Relaxed structures: Fm-3m HfN(100) on I41/a CaMoO4(001)

5 cells of HfN(100) on 2 of CaMoO4(001), with [031] along [110]; the film is strained by +3.2% and +3.2% in the plane and −0.8% along its normal. The learned potential PET-MAD placed the film on the substrate, for up to three pairs of terminations. DFT then relaxed up to 6 Å on each side of the interface, with the rest of the substrate held and the rest of the film rigid, and the same atoms of each slab alone.

The interface (14 Ca, 30 Hf, 14 Mo, 30 N and 56 O atoms), relaxed in r2SCAN+rVV10:
144
Lattice="5.2092 5.2092 0 -5.2092 5.2092 0 0 0 46.08" pbc="T T F"
O -0.882 1.164 6.894
O 0.876 4.057 6.893
O -0.882 6.373 6.894
O 0.876 9.266 6.893
Mo -0.004 0.004 7.868
Ca 2.602 2.605 7.921
Mo -0.004 5.213 7.868
Ca 2.602 7.814 7.921
O -1.286 4.317 8.771
O 3.923 4.317 8.771
O -3.926 6.103 8.772
O 1.283 6.103 8.772
O -1.254 1.758 9.707
O 1.255 3.451 9.709
O -1.254 6.967 9.707
O 1.255 8.66 9.709
Mo 0 2.604 10.649
Ca -2.607 5.21 10.645
Ca 2.603 5.21 10.645
Mo 0 7.814 10.649
O 0.802 1.357 11.621
O -0.803 3.852 11.621
O 0.802 6.566 11.621
O -0.803 9.061 11.621
O -3.404 3.867 12.53
O 1.805 3.866 12.53
O -1.805 6.552 12.53
O 3.404 6.552 12.53
Ca 0 0 13.498
Mo -2.605 2.605 13.498
Mo 2.605 2.605 13.498
Ca 0 5.209 13.498
O 1.343 1.805 14.466
O -1.343 3.404 14.466
O 1.343 7.015 14.466
O -1.343 8.613 14.466
O -3.866 4.41 15.356
O 1.343 4.41 15.356
O -1.343 6.008 15.356
O 3.866 6.008 15.356
Ca 0 2.605 16.324
Mo -2.605 5.209 16.324
Mo 2.605 5.209 16.324
Ca 0 7.814 16.324
O -1.805 3.947 17.292
O 3.404 3.947 17.292
O -3.404 6.471 17.292
O 1.805 6.471 17.292
O -0.799 1.262 18.182
O 0.799 3.947 18.182
O -0.799 6.471 18.182
O 0.799 9.156 18.182
Mo 0 0 19.15
Ca -2.605 2.605 19.15
Ca 2.605 2.605 19.15
Mo 0 5.209 19.15
O -1.262 4.41 20.118
O 3.947 4.41 20.118
O -3.947 6.008 20.118
O 1.262 6.008 20.118
O -1.247 1.808 20.966
O -1.248 6.941 20.963
O 1.26 8.598 21.024
O 1.299 3.405 21.16
Ca 2.637 5.288 21.896
Mo -0.011 7.756 21.939
Mo 0.033 2.49 22.011
Ca -2.531 5.188 22.069
O -1 8.927 22.831
O 0.875 1.208 22.859
O 0.729 6.46 22.921
O -0.709 3.731 23.137
O 3.583 6.556 23.685
O -3.455 3.785 23.787
O -1.933 6.277 24.288
Mo -2.111 2.883 24.574
Ca -0.205 10.073 24.601
Ca 0.318 5.702 25.095
Mo -2.575 7.062 25.738
O -1.387 4.068 25.8
O -0.753 8.172 25.821
O 0.724 1.2 25.857
O 1.713 3.819 25.867
O 2.207 7.092 25.872
Hf -1.666 5.021 27.673
Hf 0.496 0.878 27.821
Hf 1.525 3.993 27.804
Hf -0.502 8.149 27.774
N 0.478 6.024 27.902
Hf 2.618 7.097 27.887
N -0.546 2.883 28.039
N -3.697 3.996 27.953
N 3.658 5.082 27.959
N -2.653 7.212 27.962
N -1.599 5.034 30.03
N 0.49 0.868 30.112
N 1.546 4 30.123
Hf 0.453 6.064 30.141
Hf -2.619 7.098 30.128
N 2.573 7.098 30.092
N -0.55 8.18 30.092
Hf -0.558 2.981 30.178
Hf -3.654 3.989 30.154
Hf 3.633 5.037 30.166
Hf 0.506 0.872 32.37
N -0.536 2.941 32.435
N -3.689 4.005 32.418
Hf 1.51 4.022 32.373
Hf -1.585 5.031 32.368
N 3.617 5.033 32.421
N 0.5 6.081 32.41
N -2.643 7.142 32.4
Hf 2.572 7.146 32.356
Hf -0.546 8.127 32.364
N 0.493 0.873 34.629
Hf -0.549 2.956 34.629
Hf -3.675 3.998 34.629
N 1.535 3.998 34.629
N -1.591 5.04 34.629
Hf 3.618 5.04 34.629
Hf 0.493 6.082 34.629
Hf -2.633 7.124 34.629
N 2.577 7.124 34.629
N -0.549 8.165 34.629
Hf 0.492 0.871 36.86
N -0.547 2.954 36.888
N -3.673 3.996 36.888
Hf 1.534 3.996 36.86
Hf -1.592 5.038 36.86
N 3.62 5.038 36.888
N 0.494 6.079 36.888
N -2.631 7.121 36.888
Hf 2.576 7.122 36.86
Hf -0.55 8.164 36.86
Hf -0.547 2.954 38.994
Hf -3.673 3.996 38.994
Hf 3.62 5.038 38.994
Hf 0.495 6.08 38.994
Hf -2.631 7.122 38.994
N 0.496 0.87 39.167
N 1.537 3.995 39.167
N -1.588 5.037 39.167
N 2.579 7.121 39.167
N -0.546 8.163 39.167

The strained slab of Fm-3m HfN(100) alone (30 Hf and 30 N atoms), relaxed in r2SCAN+rVV10:
60
Lattice="5.2092 5.2092 0 -5.2092 5.2092 0 0 0 25.6" pbc="T T F"
N -0.529 2.927 7.184
N -3.655 3.969 7.184
N 3.638 5.01 7.184
N 0.512 6.052 7.184
N -2.613 7.094 7.184
Hf 0.512 0.843 7.328
Hf 1.554 3.969 7.328
Hf -1.571 5.011 7.328
Hf 2.596 7.094 7.328
Hf -0.53 8.136 7.328
N 0.512 0.844 9.403
N 1.554 3.97 9.403
N -1.572 5.011 9.403
N 2.596 7.095 9.403
N -0.53 8.137 9.403
Hf -0.53 2.928 9.5
Hf -3.656 3.97 9.5
Hf 3.637 5.012 9.5
Hf 0.512 6.053 9.5
Hf -2.614 7.095 9.5
Hf 0.512 0.845 11.657
N -0.53 2.929 11.736
N -3.656 3.971 11.736
Hf 1.553 3.971 11.657
Hf -1.572 5.013 11.657
N 3.637 5.013 11.736
N 0.512 6.055 11.736
N -2.614 7.096 11.736
Hf 2.595 7.096 11.657
Hf -0.53 8.138 11.657
N 0.512 0.846 13.914
Hf -0.53 2.929 13.914
Hf -3.656 3.971 13.914
N 1.554 3.971 13.914
N -1.572 5.013 13.914
Hf 3.637 5.013 13.914
Hf 0.512 6.055 13.914
Hf -2.614 7.097 13.914
N 2.596 7.097 13.914
N -0.53 8.138 13.914
Hf 0.511 0.844 16.145
Hf 1.553 3.969 16.145
Hf -1.573 5.011 16.145
Hf 2.595 7.095 16.145
Hf -0.531 8.137 16.145
N -0.528 2.927 16.172
N -3.654 3.969 16.172
N 3.639 5.011 16.172
N 0.514 6.052 16.172
N -2.612 7.094 16.172
Hf -0.528 2.927 18.278
Hf -3.654 3.969 18.278
Hf 3.639 5.011 18.278
Hf 0.514 6.053 18.278
Hf -2.612 7.095 18.278
N 0.515 0.843 18.451
N 1.556 3.968 18.451
N -1.569 5.01 18.451
N 2.598 7.094 18.451
N -0.527 8.136 18.451
